Relaxed structures from a DFT study of interstitial Mg at the threading screw (c-type) dislocation in GaN (P63mc)

They can include metastable forms and reference structures, such as a clean host or a free molecule. Learned potentials proposed many of the starting structures, and made any amorphous part.

The defect in the dipole's cell (Ga336MgN336, charge -2), relaxed in r2SCAN:
673
Lattice="17.5781 -19.2567 2.5678 20.6375 19.2567 -2.5087 0 0 10.3674" pbc="T T T"
N 16.977 10.521 -1.352
N 15.395 13.281 -1.426
N 23.319 10.571 -1.29
N 24.904 13.34 -1.277
N 20.153 10.542 -1.245
N 18.574 13.29 -1.21
N 21.737 13.323 -1.16
N 20.141 16.077 -0.958
N 23.308 16.097 -0.984
Ga 13.752 8.696 -0.928
Ga 26.518 8.75 -0.851
Ga 15.353 11.445 -0.822
Ga 15.345 5.948 -0.66
Ga 16.945 8.697 -0.69
Ga 24.926 11.488 -0.713
Ga 24.917 6.003 -0.647
Ga 20.141 8.711 -0.595
Ga 23.328 8.736 -0.649
Ga 18.547 11.447 -0.63
Ga 21.735 11.472 -0.592
Ga 16.955 14.192 -0.613
Ga 18.543 5.96 -0.507
Ga 21.735 5.976 -0.502
Ga 20.136 14.21 -0.469
Ga 23.327 14.227 -0.502
Ga 16.952 3.214 -0.324
Ga 20.144 3.223 -0.275
Ga 23.328 3.241 -0.342
Ga 18.53 16.954 -0.267
N 4.256 3.242 -0.24
Ga 21.713 16.967 -0.224
Ga 12.198 0.467 0.029
Ga 15.381 0.471 -0.002
Ga 18.56 0.472 0.007
Ga 21.727 0.482 0.01
N 7.498 3.23 0.067
N 32.85 3.227 0.095
N 9.266 0.394 0.243
Ga 2.638 2.29 0.243
Ga 17.004 -2.281 0.329
Ga 23.369 -2.267 0.36
Ga 34.49 2.24 0.408
Ga 5.83 2.288 0.364
Ga 13.825 -2.277 0.493
Ga 26.54 -2.248 0.544
N 9.051 5.942 0.504
N 31.248 5.977 0.544
Ga 31.286 2.154 0.672
N 29.635 3.202 0.726
N 10.618 8.687 0.687
Ga 24.97 -5.024 0.76
N 8.952 -3.135 0.793
N 10.74 3.211 0.813
N 29.665 8.742 0.78
N 7.436 -5.91 0.941
Ga 12.247 -5.013 0.928
Ga 9.051 2.387 0.88
Ga 7.392 5.03 0.879
Ga 32.883 5.008 0.915
Ga 10.638 -2.235 0.953
N 12.221 5.937 0.97
N 28.081 5.969 0.995
N 13.795 8.681 1.028
Ga 28.128 -5.039 1.147
N 31.415 -3.185 1.077
Ga 8.983 7.772 1.147
N 26.492 8.739 1.103
N 15.4 11.415 1.13
Ga 10.654 -7.756 1.172
N 24.907 11.502 1.241
N 5.823 -3.156 1.33
N 15.372 5.912 1.296
N 24.907 5.959 1.308
N 16.97 8.671 1.263
N 23.319 8.722 1.304
N 18.574 11.431 1.322
N 17.023 14.155 1.338
Ga 29.742 -7.793 1.422
Ga 9.068 -4.974 1.384
Ga 29.7 -2.307 1.386
N 13.799 3.135 1.441
N 26.506 3.172 1.367
Ga 10.583 5.022 1.393
Ga 29.73 5 1.385
N 18.553 5.925 1.447
N 20.148 8.692 1.358
N 21.737 11.476 1.361
Ga 7.481 -7.756 1.526
N 34.566 -3.203 1.458
N 21.734 5.942 1.453
Ga 12.165 7.782 1.529
N 20.16 14.229 1.484
N 23.323 14.255 1.452
Ga 31.34 -5.037 1.642
N 28.199 0.337 1.61
N 16.969 3.163 1.632
N 23.334 3.181 1.618
Ga 28.122 7.805 1.591
Ga 13.762 10.526 1.627
N 7.17 -0.366 1.677
N 20.151 3.176 1.68
Ga 26.529 10.571 1.742
N 18.585 16.989 1.688
N 21.738 17.006 1.729
Ga 5.881 -5.022 1.802
N 4.178 -0.386 1.817
Ga 28.169 2.278 1.849
Ga 15.35 7.777 1.832
Ga 15.385 13.243 1.801
Ga 7.403 -2.246 1.904
N 1.048 -0.408 1.86
N 29.467 -0.377 1.946
N 32.974 -0.412 1.89
N 36.11 -0.414 1.918
N 24.942 0.409 1.914
Ga 13.752 5.026 1.868
Ga 26.54 5.047 1.853
Ga 24.937 7.81 1.874
Ga 16.96 10.515 1.877
Ga 23.342 10.559 1.94
N 12.251 0.292 1.984
N 15.409 0.396 1.953
N 18.578 0.418 1.962
N 21.756 0.423 1.964
Ga 18.551 7.783 1.996
Ga 21.747 7.797 2.011
Ga 20.156 10.531 1.987
Ga 18.574 13.252 2.023
Ga 24.937 13.322 1.951
Ga 32.961 -2.31 2.107
Ga 12.229 2.221 2.059
Ga 16.952 5.039 2.098
Ga 23.346 5.052 2.098
Ga 21.747 13.3 2.07
Ga 4.256 -2.274 2.199
N 2.625 2.356 2.2
Ga 20.151 5.047 2.167
Ga 23.335 16.06 2.243
N 15.425 -16.002 2.332
N 18.626 -16.015 2.265
N 17.011 -2.335 2.283
N 20.196 -2.329 2.257
N 23.392 -2.334 2.319
Ga 8.81 0.349 2.32
Ga 15.381 2.289 2.321
Ga 24.955 2.304 2.282
N 5.808 2.383 2.313
Ga 20.15 16.041 2.271
N 13.837 -2.357 2.444
Ga 18.565 2.299 2.399
Ga 21.757 2.306 2.395
N 34.456 2.35 2.378
N 17.01 -13.278 2.527
N 20.215 -13.283 2.524
N 18.607 -5.071 2.489
N 21.799 -5.071 2.526
N 26.613 -2.397 2.521
N 18.609 -10.545 2.622
N 17.01 -7.808 2.646
N 20.207 -7.81 2.622
N 15.418 -5.075 2.598
Ga 31.397 0.362 2.619
Ga 2.611 0.465 2.599
Ga 5.723 0.478 2.596
N 13.802 -13.276 2.701
N 23.424 -13.296 2.698
N 21.811 -10.552 2.69
N 15.407 -10.543 2.712
N 23.403 -7.816 2.749
N 24.989 -5.076 2.716
Ga 17.002 -0.451 2.704
Ga 26.537 -0.471 2.66
Ga 20.176 -0.447 2.699
Ga 23.36 -0.44 2.712
Ga 34.5 0.438 2.674
Ga 37.67 0.455 2.668
N 31.251 2.253 2.735
Ga 17.024 -16.971 2.813
N 13.815 -7.807 2.82
Ga 13.845 -0.455 2.761
N 8.966 2.275 2.837
N 7.421 5.059 2.832
N 25.008 -10.572 2.914
N 12.236 -5.083 2.88
N 10.684 -2.416 2.912
N 32.838 5.059 2.867
N 12.205 -10.525 2.95
N 26.583 -7.845 3.018
Ga 18.612 -3.201 2.98
Ga 21.794 -3.194 3.004
Ga 4.201 3.213 2.987
Ga 18.608 -14.22 3.077
N 10.615 -7.76 3.128
N 28.159 -5.17 3.103
Ga 15.443 -3.206 3.077
Ga 10.72 -0.53 3.117
N 9.028 7.759 3.105
Ga 15.424 -14.225 3.16
Ga 21.791 -14.222 3.158
Ga 17.026 -5.958 3.216
Ga 20.203 -5.954 3.184
Ga 24.983 -3.183 3.161
Ga 17.017 -11.469 3.26
Ga 20.198 -11.467 3.252
Ga 18.611 -8.712 3.269
Ga 21.79 -8.713 3.325
Ga 23.378 -5.953 3.3
N 9.017 -4.983 3.344
N 29.827 -2.703 3.306
Ga 7.376 3.18 3.28
Ga 32.835 3.155 3.28
N 29.645 4.999 3.35
Ga 13.83 -11.466 3.425
Ga 23.377 -11.476 3.407
Ga 15.431 -8.716 3.365
N 29.787 -7.829 3.378
Ga 13.855 -5.969 3.403
Ga 12.305 -3.235 3.38
N 10.626 4.969 3.354
Ga 24.96 -8.734 3.532
N 7.441 -7.745 3.483
N 12.204 7.745 3.488
N 28.075 7.804 3.544
Ga 12.242 -8.699 3.602
Ga 26.522 -6.002 3.587
N 31.425 -5.123 3.589
N 13.798 10.512 3.584
Ga 10.656 -11.467 3.732
Ga 28.113 -3.352 3.653
Ga 8.978 5.923 3.729
N 26.496 10.575 3.696
Ga 10.659 -5.927 3.75
N 5.855 -4.973 3.759
Ga 29.494 -0.934 3.832
N 27.959 2.235 3.813
N 13.796 4.983 3.825
N 26.466 5.048 3.805
Ga 31.282 5.937 3.766
N 15.381 7.755 3.788
N 24.902 7.81 3.826
N 16.985 10.512 3.83
N 15.423 13.257 3.754
Ga 9.068 -8.689 3.936
Ga 28.149 -8.726 3.852
N 7.438 -2.165 3.862
N 18.562 7.769 3.948
Ga 10.572 8.694 3.915
N 20.157 10.538 3.939
N 23.324 10.565 3.892
N 24.909 13.334 3.905
Ga 29.756 -5.988 3.995
Ga 9.085 -3.159 3.998
N 33.088 -2.423 4.039
N 12.24 2.179 4.003
Ga 10.563 3.138 4.005
Ga 29.626 3.162 4.034
N 23.311 5.034 4.05
N 21.735 7.789 3.963
Ga 29.705 8.727 4.005
N 18.58 13.288 3.976
N 21.743 13.319 4.023
N 16.967 5.008 4.052
N 20.142 5.023 4.119
Ga 7.484 -5.924 4.168
N 4.269 -2.227 4.153
N 24.875 2.264 4.233
Ga 12.154 5.93 4.197
Ga 28.112 5.968 4.212
N 20.156 16.075 4.225
N 23.315 16.094 4.198
Ga 31.391 -3.295 4.313
N 31.282 -0.394 4.348
N 15.379 2.247 4.274
N 21.721 2.271 4.346
Ga 13.753 8.693 4.257
Ga 26.525 8.734 4.327
N 18.553 2.263 4.352
Ga 15.364 11.431 4.362
N 2.66 0.507 4.55
N 5.858 0.54 4.527
Ga 15.346 5.947 4.523
Ga 24.925 5.99 4.534
Ga 16.949 8.691 4.494
Ga 23.334 8.729 4.533
Ga 24.931 11.482 4.469
Ga 5.904 -3.171 4.554
N 26.325 -0.58 4.59
N 34.505 0.495 4.629
N 37.694 0.502 4.62
Ga 26.503 3.254 4.607
Ga 20.144 8.708 4.589
Ga 18.55 11.445 4.556
Ga 21.739 11.468 4.591
Ga 16.962 14.19 4.585
Ga 34.598 -3.314 4.709
N 13.773 -0.506 4.716
N 16.967 -0.491 4.657
N 20.139 -0.488 4.65
N 23.284 -0.494 4.657
Ga 13.742 3.201 4.663
Ga 18.546 5.957 4.677
Ga 21.739 5.971 4.682
Ga 20.143 14.208 4.714
Ga 23.331 14.224 4.681
N 17.014 -16.91 4.773
Ga 23.33 3.23 4.847
N 18.59 -3.229 4.935
Ga 7.51 -0.4 4.914
Ga 27.875 0.495 4.916
N 4.25 3.241 4.944
Ga 16.952 3.213 4.859
Ga 20.144 3.221 4.909
Ga 18.551 16.957 4.921
N 18.605 -14.171 5.032
N 15.389 -3.23 5.033
N 21.79 -3.233 4.96
Ga 33.001 -0.649 5.015
Ga 4.265 -0.445 5.05
Ga 21.723 16.966 4.96
N 15.406 -14.175 5.115
N 21.8 -14.166 5.111
N 20.203 -5.969 5.137
N 25.003 -3.245 5.123
Ga 1.066 -0.457 5.085
Ga 36.1 -0.469 5.135
N 10.466 -0.401 5.097
N 17.004 -11.439 5.214
N 20.205 -11.439 5.205
N 18.605 -8.704 5.222
N 17.001 -5.966 5.169
Ga 12.197 0.467 5.212
Ga 15.381 0.47 5.181
Ga 18.56 0.47 5.189
Ga 21.726 0.476 5.191
Ga 24.873 0.483 5.165
N 7.495 3.23 5.25
N 15.403 -8.702 5.318
N 21.807 -8.711 5.279
N 23.406 -5.978 5.256
N 12.168 -3.2 5.342
N 32.787 3.312 5.263
N 23.405 -11.455 5.361
N 13.801 -11.442 5.379
N 13.796 -5.958 5.359
N 9.266 0.394 5.425
Ga 2.629 2.29 5.426
Ga 18.599 -16.05 5.493
N 25.006 -8.731 5.488
N 26.609 -5.979 5.545
Ga 17.005 -2.282 5.512
Ga 20.19 -2.281 5.485
Ga 23.379 -2.271 5.545
Ga 5.827 2.288 5.547
Ga 15.408 -16.064 5.561
N 12.2 -8.694 5.558
N 28.277 -3.189 5.632
Ga 34.404 2.275 5.606
N 10.608 -11.459 5.689
N 10.595 -5.925 5.709
Ga 18.608 -5.035 5.719
Ga 13.825 -2.278 5.677
Ga 30.326 0.542 5.677
N 9.05 5.943 5.688
N 31.22 6.026 5.728
Ga 17.007 -13.303 5.756
Ga 20.19 -13.297 5.753
N 28.195 -8.742 5.81
Ga 15.426 -5.035 5.828
Ga 21.793 -5.033 5.755
Ga 26.577 -2.267 5.761
Ga 13.822 -13.311 5.918
Ga 23.374 -13.305 5.925
Ga 15.421 -10.548 5.94
Ga 18.604 -10.545 5.852
Ga 21.789 -10.546 5.92
N 9.025 -8.688 5.891
Ga 17.017 -7.79 5.876
Ga 20.201 -7.789 5.852
Ga 24.974 -5.03 5.948
N 10.616 8.69 5.871
Ga 13.834 -7.787 6.049
Ga 23.385 -7.793 5.98
N 29.801 -5.981 5.954
N 8.954 -3.138 5.976
N 10.738 3.212 5.995
N 29.393 3.471 5.98
N 29.655 8.773 5.962
Ga 24.975 -10.561 6.143
N 7.438 -5.916 6.124
Ga 12.246 -5.016 6.111
Ga 10.638 -2.237 6.136
Ga 9.049 2.387 6.063
Ga 31.147 2.652 6.138
Ga 7.391 5.031 6.062
Ga 32.883 5.09 6.094
Ga 12.237 -10.542 6.175
N 12.219 5.939 6.153
N 27.989 6.095 6.163
N 13.792 8.685 6.212
Ga 26.565 -7.795 6.25
Ga 28.162 -5.014 6.336
N 31.472 -3.257 6.255
Ga 8.983 7.774 6.331
N 26.458 8.789 6.281
N 15.399 11.415 6.315
Ga 10.654 -7.762 6.354
N 16.966 8.674 6.447
N 24.894 11.521 6.423
N 5.827 -3.159 6.512
N 26.379 3.314 6.549
N 15.369 5.915 6.48
N 24.855 6.016 6.485
N 20.138 8.702 6.542
N 23.297 8.746 6.485
N 18.565 11.444 6.507
N 21.727 11.487 6.544
N 17.002 14.182 6.532
Ga 29.742 -7.802 6.607
Ga 9.068 -4.977 6.567
N 13.795 3.136 6.624
Ga 10.581 5.023 6.576
Ga 29.63 5.206 6.613
N 18.546 5.929 6.631
N 21.715 5.956 6.635
N 23.317 14.261 6.635
Ga 7.482 -7.762 6.708
N 34.595 -3.205 6.655
Ga 12.163 7.784 6.713
N 20.152 14.234 6.667
Ga 31.369 -5.085 6.818
Ga 29.91 -2.305 6.769
N 27.709 0.614 6.755
N 16.962 3.165 6.816
N 23.29 3.202 6.8
Ga 28.087 7.888 6.781
Ga 13.757 10.532 6.809
N 7.172 -0.368 6.859
N 20.133 3.182 6.863
Ga 26.515 10.603 6.928
N 18.57 16.993 6.873
N 21.732 17.005 6.914
Ga 5.883 -5.025 6.984
N 1.065 -0.408 7.038
N 4.184 -0.387 6.998
N 33.095 -0.35 7
Ga 26.485 5.139 7.043
Ga 15.347 7.78 7.016
Ga 15.378 13.242 6.988
Ga 7.405 -2.248 7.087
N 36.163 -0.412 7.085
N 15.403 0.397 7.136
N 18.562 0.42 7.144
N 21.712 0.428 7.145
N 24.829 0.423 7.112
Ga 27.994 2.392 7.079
Ga 13.75 5.027 7.051
Ga 24.913 7.849 7.059
Ga 16.957 10.518 7.062
Ga 23.331 10.576 7.124
Ga 24.931 13.334 7.135
N 30.287 -0.498 7.209
N 12.248 0.293 7.167
Ga 12.226 2.223 7.242
Ga 18.546 7.786 7.179
Ga 21.737 7.807 7.194
Ga 20.147 10.541 7.17
Ga 18.56 13.271 7.206
Ga 32.97 -2.294 7.274
Ga 16.947 5.041 7.281
Ga 20.141 5.051 7.349
Ga 23.326 5.069 7.278
Ga 21.739 13.307 7.254
N 18.609 -16.019 7.45
Ga 4.26 -2.276 7.382
N 20.189 -2.329 7.441
Ga 24.913 2.324 7.447
N 2.627 2.356 7.382
Ga 23.33 16.063 7.427
N 15.38 -16.027 7.521
N 17.008 -2.335 7.467
N 23.376 -2.333 7.502
Ga 8.811 0.349 7.501
Ga 15.376 2.29 7.504
N 5.809 2.383 7.496
Ga 20.134 16.044 7.453
N 13.836 -2.355 7.628
Ga 18.555 2.301 7.581
Ga 21.735 2.309 7.576
N 34.453 2.388 7.557
N 17.001 -13.285 7.71
N 20.211 -13.285 7.707
N 18.607 -5.072 7.673
N 21.798 -5.074 7.71
N 26.6 -2.334 7.727
N 18.607 -10.548 7.805
N 17.012 -7.807 7.828
N 20.207 -7.811 7.805
N 15.418 -5.074 7.781
Ga 26.5 -0.378 7.84
Ga 2.622 0.465 7.782
Ga 5.727 0.477 7.779
N 13.805 -13.25 7.875
N 23.423 -13.295 7.882
N 21.811 -10.552 7.874
N 15.411 -10.536 7.893
N 23.405 -7.812 7.934
N 24.991 -5.065 7.901
Ga 13.841 -0.454 7.944
Ga 16.993 -0.451 7.888
Ga 20.153 -0.447 7.883
Ga 23.305 -0.438 7.896
Ga 34.61 0.465 7.885
Ga 37.704 0.457 7.86
Ga 17.002 -16.971 8
N 13.818 -7.802 8.002
Ga 31.683 0.609 8.014
N 8.966 2.274 8.02
N 31.259 2.535 8.038
N 7.421 5.059 8.016
N 32.865 5.144 8.05
N 25.01 -10.565 8.098
N 12.208 -10.509 8.131
N 12.236 -5.079 8.063
N 10.684 -2.413 8.096
N 26.59 -7.825 8.203
Ga 18.608 -3.202 8.164
Ga 21.786 -3.198 8.187
Ga 4.204 3.213 8.171
Ga 15.41 -14.227 8.339
Ga 18.603 -14.222 8.26
Ga 21.79 -14.222 8.341
N 10.616 -7.75 8.31
N 28.177 -5.102 8.287
Ga 15.442 -3.205 8.26
Ga 24.978 -3.166 8.331
Ga 10.719 -0.528 8.301
N 9.029 7.76 8.289
Ga 17.014 -11.471 8.443
Ga 20.198 -11.468 8.435
Ga 17.026 -5.958 8.399
Ga 20.202 -5.956 8.367
Ga 15.434 -8.71 8.547
Ga 18.611 -8.714 8.452
Ga 21.792 -8.712 8.509
Ga 23.382 -5.949 8.483
N 9.016 -4.977 8.527
Ga 7.377 3.18 8.463
Ga 32.93 3.278 8.521
N 10.627 4.969 8.538
Ga 23.379 -11.473 8.59
Ga 13.836 -11.446 8.607
N 29.78 -7.821 8.564
Ga 13.856 -5.965 8.586
Ga 12.305 -3.232 8.563
N 29.627 5.107 8.558
Ga 24.966 -8.723 8.714
N 7.435 -7.73 8.666
N 29.865 -2.571 8.687
N 12.205 7.746 8.671
N 28.063 7.839 8.737
Ga 12.244 -8.686 8.785
Ga 26.541 -5.97 8.759
N 31.417 -5.143 8.765
Ga 28.134 -3.256 8.833
N 13.794 10.517 8.766
Ga 10.652 -11.423 8.915
Ga 10.66 -5.919 8.934
N 5.851 -4.967 8.943
Ga 8.979 5.923 8.913
N 26.489 10.589 8.883
Ga 28.147 -8.722 9.037
N 7.438 -2.162 9.046
N 27.977 2.327 9.034
N 13.796 4.984 9.008
N 26.459 5.088 9.001
Ga 31.297 5.98 8.958
N 15.379 7.757 8.971
N 24.894 7.826 9.014
Ga 9.067 -8.665 9.12
Ga 29.771 -0.644 9.095
Ga 29.663 3.241 9.134
N 18.558 7.773 9.132
N 21.731 7.794 9.147
Ga 10.573 8.695 9.099
Ga 29.743 -5.975 9.178
Ga 9.085 -3.155 9.182
N 33 -2.372 9.163
N 12.241 2.179 9.187
Ga 10.564 3.138 9.189
N 16.966 5.01 9.235
N 23.306 5.047 9.234
Ga 29.705 8.742 9.193
N 4.267 -2.226 9.337
N 20.14 5.026 9.303
Ga 7.482 -5.914 9.353
N 24.873 2.294 9.408
Ga 12.155 5.931 9.381
Ga 28.104 6.004 9.41
Ga 31.411 -3.335 9.505
N 15.38 2.248 9.458
N 18.554 2.265 9.536
N 21.722 2.275 9.532
Ga 5.903 -3.168 9.739
N 2.671 0.507 9.734
N 5.862 0.54 9.711
N 16.968 -0.49 9.842
N 20.141 -0.485 9.837
N 23.287 -0.486 9.849
N 26.378 -0.483 9.824
N 34.606 0.536 9.806
N 37.726 0.499 9.81
Ga 13.742 3.202 9.847
Ga 26.502 3.274 9.778
Ga 34.529 -3.25 9.863
N 13.773 -0.504 9.9
N 31.285 0.458 9.9
N 17.018 -16.906 9.958
Ga 28.021 0.495 9.984
N 18.589 -3.228 10.118
N 21.785 -3.231 10.143
Ga 7.512 -0.399 10.099
N 18.608 -14.168 10.214
N 15.388 -3.228 10.216
Mg 32.952 -0.566 10.245
Ga 4.271 -0.446 10.235
N 15.413 -14.158 10.294
N 21.801 -14.166 10.294
N 20.202 -5.968 10.321
N 24.985 -3.234 10.293
Ga 1.081 -0.46 10.274
Ga 36.114 -0.462 10.325
N 10.467 -0.4 10.281
Ga 24.872 0.512 10.319
N 17.008 -11.433 10.396
N 20.207 -11.438 10.388
N 18.607 -8.701 10.405
N 17.002 -5.962 10.352
N 23.404 -5.975 10.439
N 23.405 -11.456 10.544
N 15.407 -8.691 10.501
N 21.807 -8.71 10.463
N 13.797 -5.952 10.542
N 12.168 -3.198 10.526
N 13.813 -11.412 10.562
Ga 15.426 -16.045 10.745
Ga 18.606 -16.046 10.678
N 12.202 -8.681 10.741
N 25.003 -8.734 10.67
N 26.594 -5.989 10.718
Ga 20.187 -2.279 10.669
N 28.191 -3.232 10.791
Ga 17.016 -13.295 10.94
Ga 20.194 -13.295 10.937
N 10.61 -11.426 10.872
N 10.594 -5.92 10.893
Ga 18.608 -5.032 10.903
Ga 21.791 -5.031 10.939
Ga 18.608 -10.542 11.036
N 28.194 -8.739 10.995
Ga 20.202 -7.788 11.036
Ga 15.427 -5.032 11.012
Ga 13.851 -13.268 11.114
Ga 23.374 -13.305 11.109
Ga 15.431 -10.532 11.127
Ga 21.79 -10.545 11.103
N 9.023 -8.674 11.076
Ga 17.02 -7.785 11.06
N 29.79 -5.967 11.139
Ga 13.837 -7.78 11.234
Ga 23.385 -7.792 11.162
Ga 24.974 -10.563 11.326
Ga 12.244 -10.525 11.362
Ga 26.558 -7.802 11.431
